Relaxed structures: R-3m NaInS2(10-14) on R-3m Bi2Te3(0001)

4 cells of NaInS2(10-14) on 7 of Bi2Te3(0001), with [1-210] along [10-10]; the film is strained by −0.1% and −2.7% in the plane and +1.1% along its normal. The learned potential PET-MAD placed the film on the substrate, for up to three pairs of terminations. DFT then relaxed up to 6 Å on each side of the interface, with the rest of the substrate held and the rest of the film rigid, and the same atoms of each slab alone.

The interface (42 Bi, 28 In, 28 Na, 56 S and 63 Te atoms), relaxed in r2SCAN+rVV10:
217
Lattice="0 7.6092 0 -15.3761 -3.8046 0 0 0 64" pbc="T T F"
Te -15.369 -3.8 7.646
Te -13.172 0.005 7.646
Te -8.779 0.005 7.646
Te -4.386 0.005 7.646
Te -10.976 3.81 7.646
Te -6.583 3.81 7.646
Te -2.189 3.81 7.646
Bi -13.173 -2.531 9.353
Bi -15.369 1.273 9.353
Bi -10.976 1.273 9.353
Bi -6.583 1.273 9.353
Bi -2.19 1.273 9.353
Bi -8.78 5.078 9.353
Bi -4.386 5.078 9.353
Te -15.373 -1.264 11.417
Te -10.979 -1.264 11.417
Te -6.586 -1.264 11.417
Te -13.176 2.54 11.417
Te -8.783 2.54 11.417
Te -4.39 2.54 11.417
Te -2.193 6.345 11.417
Bi -13.179 0 13.453
Bi -8.786 0 13.453
Bi -4.393 0 13.453
Bi 0 0 13.453
Bi -10.983 3.805 13.453
Bi -6.59 3.805 13.453
Bi -2.197 3.805 13.453
Te -13.179 -2.536 15.172
Te -10.983 1.268 15.172
Te -6.59 1.268 15.172
Te -2.197 1.268 15.172
Te -8.786 5.073 15.172
Te -4.393 5.073 15.172
Te 0 5.073 15.172
Te -10.983 -1.268 18.185
Te -6.59 -1.268 18.185
Te -13.179 2.536 18.185
Te -8.786 2.536 18.185
Te -4.393 2.536 18.185
Te 0 2.536 18.185
Te -2.197 6.341 18.185
Bi -13.18 0 19.904
Bi -8.786 0 19.904
Bi -4.393 0 19.904
Bi 0 0 19.904
Bi -10.983 3.805 19.904
Bi -6.59 3.805 19.904
Bi -2.197 3.805 19.904
Te -13.179 -2.536 21.942
Te -10.983 1.268 21.942
Te -6.59 1.268 21.942
Te -2.197 1.268 21.942
Te -8.786 5.073 21.942
Te -4.393 5.073 21.942
Te 0 5.073 21.942
Bi -10.983 -1.268 23.98
Bi -6.59 -1.268 23.98
Bi -13.179 2.536 23.98
Bi -8.786 2.536 23.98
Bi -4.393 2.536 23.98
Bi 0 2.536 23.98
Bi -2.197 6.341 23.98
Te -13.179 0 25.699
Te -8.786 0 25.699
Te -4.393 0 25.699
Te 0 0 25.699
Te -10.983 3.805 25.699
Te -6.59 3.805 25.699
Te -2.197 3.805 25.699
Te -13.179 -2.536 28.712
Te -10.983 1.268 28.712
Te -6.59 1.268 28.712
Te -2.197 1.268 28.712
Te -8.786 5.073 28.712
Te -4.393 5.073 28.712
Te 0 5.073 28.712
Bi -10.983 -1.268 30.431
Bi -6.59 -1.268 30.431
Bi -13.179 2.536 30.431
Bi -8.786 2.536 30.431
Bi -4.393 2.536 30.431
Bi 0 2.536 30.431
Bi -2.197 6.341 30.431
Te -13.181 0.003 32.487
Te -8.79 0.01 32.48
Te -4.388 -0.004 32.469
Te -10.982 3.794 32.47
Te -6.601 3.799 32.464
Te -2.198 3.805 32.465
Te 0.001 7.608 32.471
Bi -13.195 -2.556 34.525
Bi -15.371 1.243 34.507
Bi -10.976 1.236 34.516
Bi -2.223 1.229 34.513
Bi -6.601 1.252 34.493
Bi -8.787 5.035 34.525
Bi -4.378 5.043 34.509
Te -10.99 -1.294 36.232
Te -6.589 -1.288 36.2
Te -13.193 2.52 36.226
Te -8.769 2.523 36.205
Te -4.385 2.521 36.229
Te 0.001 2.518 36.204
Te -2.229 6.325 36.209
S -9.064 0.655 39.331
S -1.372 0.661 39.336
S -9.063 4.461 39.341
S -1.374 4.456 39.33
Na -14.652 2.563 39.424
Na -6.958 2.563 39.425
Na -14.645 -1.242 39.465
Na -6.969 -1.244 39.474
S -12.544 0.665 39.632
S -4.855 0.657 39.629
S -12.543 4.461 39.63
S -4.854 4.469 39.63
In -10.725 -1.244 39.714
In -3.033 2.56 39.73
In -3.026 6.365 39.74
In -10.712 2.56 39.76
Na -8.758 0.659 42.246
Na -1.069 0.661 42.243
Na -8.758 4.469 42.245
Na -1.069 4.466 42.242
S -10.813 -1.242 42.286
In -12.637 0.659 42.291
In -4.948 0.662 42.29
S -10.81 2.562 42.304
S -3.124 2.563 42.29
In -12.637 4.468 42.291
In -4.948 4.465 42.29
S -3.122 6.367 42.296
S -14.419 -1.24 42.386
S -6.729 -1.24 42.388
S -14.415 2.565 42.382
S -6.729 2.564 42.38
S -12.619 0.653 44.962
S -4.931 0.654 44.962
S -12.619 4.458 44.962
S -4.931 4.458 44.962
In -14.412 -1.233 45.066
Na -10.569 -1.236 45.068
In -6.724 -1.233 45.066
In -14.412 2.572 45.066
Na -10.569 2.569 45.068
In -6.724 2.572 45.066
Na -2.881 2.569 45.068
Na -2.881 6.374 45.068
S -8.518 0.682 45.174
S -0.83 0.682 45.174
S -8.518 4.487 45.174
S -0.83 4.487 45.174
S -14.404 -1.249 47.731
S -6.716 -1.249 47.731
S -14.404 2.556 47.731
S -6.716 2.556 47.731
Na -12.355 0.667 47.837
In -8.509 0.67 47.835
Na -4.667 0.667 47.837
In -0.821 0.669 47.835
Na -12.355 4.471 47.837
In -8.509 4.474 47.835
Na -4.667 4.471 47.837
In -0.821 4.474 47.835
S -10.303 -1.22 47.943
S -10.303 2.584 47.943
S -2.615 2.584 47.943
S -2.615 6.389 47.943
S -8.502 0.653 50.5
S -0.813 0.653 50.5
S -8.502 4.458 50.5
S -0.813 4.458 50.5
Na -14.14 -1.235 50.606
In -10.294 -1.233 50.604
Na -6.452 -1.236 50.606
Na -14.14 2.569 50.606
In -10.294 2.572 50.604
Na -6.452 2.569 50.606
In -2.606 2.572 50.604
In -2.606 6.376 50.604
S -12.088 0.682 50.712
S -4.4 0.682 50.712
S -12.088 4.487 50.712
S -4.4 4.487 50.712
S -10.297 -1.227 53.284
S -10.297 2.577 53.284
S -2.608 2.577 53.284
S -2.608 6.382 53.284
S -13.901 -1.226 53.367
S -6.213 -1.226 53.367
In -12.07 0.676 53.386
Na -8.27 0.675 53.426
In -4.381 0.676 53.386
Na -0.582 0.675 53.426
S -13.901 2.579 53.367
S -6.213 2.579 53.367
In -12.07 4.481 53.386
Na -8.27 4.48 53.426
In -4.381 4.481 53.386
Na -0.582 4.48 53.426
In -14.023 -1.228 55.912
In -6.335 -1.228 55.912
In -14.023 2.577 55.912
In -6.335 2.577 55.912
S -12.185 0.677 56.042
S -4.497 0.677 56.042
S -12.185 4.482 56.042
S -4.497 4.482 56.042
Na -10.066 -1.225 56.199
Na -10.066 2.58 56.199
Na -2.378 2.58 56.199
Na -2.378 6.385 56.199
S -7.972 0.674 56.363
S -0.284 0.674 56.363
S -7.972 4.479 56.363
S -0.284 4.479 56.363

The strained slab of R-3m NaInS2(10-14) alone (28 In, 28 Na and 56 S atoms), relaxed in r2SCAN+rVV10:
112
Lattice="0 7.6092 0 -15.3761 -3.8046 0 0 0 30.24" pbc="T T F"
S -9.056 0.66 6.595
S -1.369 0.662 6.592
S -9.056 4.466 6.593
S -1.368 4.467 6.592
Na -14.653 -1.236 6.762
Na -6.964 -1.236 6.759
Na -14.653 2.57 6.756
Na -6.967 2.57 6.758
S -12.535 0.67 6.917
S -4.848 0.671 6.914
S -12.533 4.476 6.915
S -4.848 4.475 6.915
In -10.692 -1.238 7.046
In -10.693 2.566 7.046
In -3.005 2.567 7.046
In -3.006 6.372 7.044
Na -8.763 0.666 9.537
Na -1.075 0.666 9.53
Na -8.761 4.472 9.527
Na -1.074 4.472 9.524
S -10.819 -1.238 9.591
In -12.646 0.667 9.574
In -4.958 0.667 9.573
S -10.818 2.567 9.592
S -3.131 2.566 9.592
In -12.647 4.472 9.573
In -4.958 4.472 9.573
S -3.13 6.372 9.589
S -14.421 -1.233 9.673
S -6.733 -1.233 9.674
S -14.421 2.571 9.673
S -6.732 2.572 9.673
S -12.633 0.66 12.247
S -4.945 0.66 12.247
S -12.633 4.464 12.247
S -4.945 4.464 12.247
In -14.425 -1.227 12.351
Na -10.583 -1.229 12.353
In -6.737 -1.227 12.351
In -14.425 2.578 12.351
Na -10.583 2.575 12.353
In -6.737 2.578 12.351
Na -2.895 2.575 12.353
Na -2.895 6.38 12.353
S -8.531 0.688 12.459
S -0.843 0.688 12.459
S -8.531 4.493 12.459
S -0.843 4.493 12.459
S -14.418 -1.243 15.016
S -6.73 -1.243 15.016
S -14.418 2.562 15.016
S -6.73 2.562 15.016
Na -12.368 0.673 15.122
In -8.523 0.676 15.12
Na -4.68 0.673 15.122
In -0.834 0.676 15.12
Na -12.368 4.478 15.122
In -8.523 4.48 15.12
Na -4.68 4.478 15.122
In -0.834 4.48 15.12
S -10.316 -1.214 15.228
S -10.316 2.591 15.228
S -2.628 2.591 15.228
S -2.628 6.395 15.228
S -8.515 0.66 17.785
S -0.827 0.66 17.785
S -8.515 4.464 17.785
S -0.827 4.464 17.785
Na -14.153 -1.229 17.891
In -10.308 -1.227 17.889
Na -6.465 -1.229 17.891
Na -14.153 2.575 17.891
In -10.308 2.578 17.889
Na -6.465 2.575 17.891
In -2.619 2.578 17.889
In -2.619 6.383 17.889
S -12.102 0.688 17.997
S -4.413 0.688 17.997
S -12.102 4.493 17.997
S -4.413 4.493 17.997
S -10.31 -1.221 20.569
S -10.31 2.584 20.569
S -2.622 2.583 20.569
S -2.622 6.388 20.569
S -13.914 -1.219 20.652
S -6.226 -1.219 20.652
In -12.083 0.682 20.672
Na -8.283 0.682 20.711
In -4.395 0.682 20.672
Na -0.595 0.682 20.711
S -13.914 2.585 20.652
S -6.226 2.585 20.652
In -12.083 4.487 20.672
Na -8.283 4.486 20.711
In -4.395 4.487 20.672
Na -0.595 4.486 20.711
In -14.037 -1.221 23.197
In -6.348 -1.221 23.197
In -14.037 2.583 23.197
In -6.348 2.583 23.197
S -12.198 0.683 23.327
S -4.51 0.683 23.327
S -12.198 4.488 23.327
S -4.51 4.488 23.327
Na -10.08 -1.218 23.484
Na -10.08 2.586 23.484
Na -2.392 2.586 23.484
Na -2.392 6.391 23.484
S -7.985 0.681 23.648
S -0.297 0.681 23.648
S -7.985 4.485 23.648
S -0.297 4.485 23.648
